Relaxed structures: Im-3m W(110) on P42/mnm ZnF2(110)

6 cells of W(110) on 2 of ZnF2(110), with [001] along [001]; the film is strained by −0.9% and −1.2% in the plane and +0.9% along its normal. The learned potential PET-MAD placed the film on the substrate, for up to three pairs of terminations. DFT then relaxed up to 6 Å on each side of the interface, with the rest of the substrate held and the rest of the film rigid, and the same atoms of each slab alone.

The interface (F48W36Zn24), relaxed in r2SCAN+rVV10:
108
Lattice="3.132 0 0 0 13.2454 0 0 0 46.08" pbc="T T F"
F 0.002 -0.001 7.013
F 0.002 6.622 7.013
Zn 1.568 0.003 8.15
F 1.57 2.089 8.169
F 1.568 4.542 8.181
Zn 1.568 6.626 8.15
F 1.57 8.712 8.169
F 1.568 11.164 8.181
Zn 0.004 3.315 8.384
Zn 0.004 9.938 8.384
F 3.132 0.009 9.585
F 3.132 6.632 9.585
F 0.001 3.308 10.349
F 0.001 9.93 10.349
Zn 0.001 0 11.582
F 1.568 1.308 11.629
F 1.568 5.313 11.626
Zn 0.001 6.622 11.582
F 1.568 7.931 11.629
F 1.568 11.936 11.626
Zn 1.567 3.31 11.663
Zn 1.567 9.933 11.663
F 0 3.311 12.928
F 0 9.934 12.928
F 0 0 13.628
F 0 6.623 13.628
Zn 1.566 0 14.934
F 1.566 2.005 14.934
Zn 0 3.311 14.934
F 1.566 4.617 14.934
Zn 1.566 6.623 14.934
F 1.566 8.628 14.934
Zn 0 9.934 14.934
F 1.566 11.24 14.934
F 0 0 16.24
F 0 6.623 16.24
F 0 3.311 16.939
F 0 9.934 16.939
Zn 0 0 18.245
F 1.566 1.306 18.245
Zn 1.566 3.311 18.245
F 1.566 5.317 18.245
Zn 0 6.623 18.245
F 1.566 7.929 18.245
Zn 1.566 9.934 18.245
F 1.566 11.94 18.245
F 0 3.311 19.551
F 0 9.934 19.551
F 0 0 20.251
F 0 6.623 20.251
Zn 3.131 3.309 21.481
F 1.563 4.622 21.547
F 1.563 8.624 21.547
Zn 3.131 9.937 21.481
F 1.568 2.014 21.558
Zn 1.552 6.623 21.635
F 1.568 11.233 21.561
Zn 1.585 0 21.66
F 3.108 6.621 22.962
F 0.028 13.24 22.953
F 3.126 3.333 23.464
F 3.125 9.913 23.464
Zn 1.558 3.295 24.625
Zn 1.557 9.95 24.625
F 1.616 1.337 24.799
F 1.527 5.268 24.813
F 1.527 7.977 24.815
F 1.615 11.908 24.795
Zn 3.062 6.623 25.12
Zn 0.1 0 25.236
F 3.115 3.311 26.083
F 3.115 9.938 26.083
W 2.182 0.002 27.933
W 0.634 2.16 27.948
W 2.401 4.473 27.95
W 0.849 6.625 27.946
W 0.634 11.09 27.947
W 2.4 8.777 27.95
W 2.284 2.209 30.134
W 0.747 4.418 30.136
W 0.747 8.832 30.136
W 2.284 11.041 30.134
W 0.707 0.002 30.174
W 2.323 6.625 30.177
W 2.294 0.002 32.408
W 0.727 2.214 32.411
W 2.304 4.413 32.411
W 0.737 6.625 32.41
W 2.304 8.837 32.411
W 0.727 11.036 32.41
W 0.733 0.002 34.665
W 2.299 2.21 34.665
W 0.733 4.418 34.665
W 2.299 6.625 34.665
W 0.733 8.833 34.665
W 2.299 11.04 34.665
W 2.302 0 36.908
W 0.736 2.208 36.908
W 2.302 4.415 36.908
W 0.736 6.623 36.908
W 2.302 8.831 36.908
W 0.736 11.038 36.908
W 2.308 2.206 39.081
W 0.742 4.413 39.081
W 2.308 6.621 39.081
W 0.742 8.829 39.081
W 2.308 11.036 39.081
W 0.742 13.244 39.081

The strained slab of Im-3m W(110) alone (W36), relaxed in r2SCAN+rVV10:
36
Lattice="3.132 0 0 0 13.2454 0 0 0 25.6" pbc="T T F"
W 2.322 0.006 7.23
W 0.757 2.213 7.23
W 2.323 4.421 7.23
W 0.757 6.629 7.23
W 2.322 8.836 7.23
W 0.756 11.044 7.23
W 0.753 0.006 9.415
W 2.319 2.214 9.415
W 0.753 4.421 9.415
W 2.319 6.629 9.415
W 0.753 8.836 9.415
W 2.319 11.044 9.415
W 2.318 0.007 11.679
W 0.752 2.214 11.679
W 2.318 4.422 11.679
W 0.752 6.629 11.679
W 2.318 8.837 11.679
W 0.752 11.044 11.679
W 0.752 0.007 13.929
W 2.318 2.215 13.929
W 0.752 4.422 13.929
W 2.318 6.63 13.929
W 0.752 8.837 13.929
W 2.318 11.045 13.929
W 2.321 0.005 16.172
W 0.755 2.213 16.172
W 2.321 4.42 16.172
W 0.755 6.628 16.172
W 2.321 8.835 16.172
W 0.755 11.043 16.172
W 0.761 0.003 18.345
W 2.327 2.211 18.345
W 0.761 4.418 18.345
W 2.327 6.626 18.345
W 0.761 8.833 18.345
W 2.327 11.041 18.345
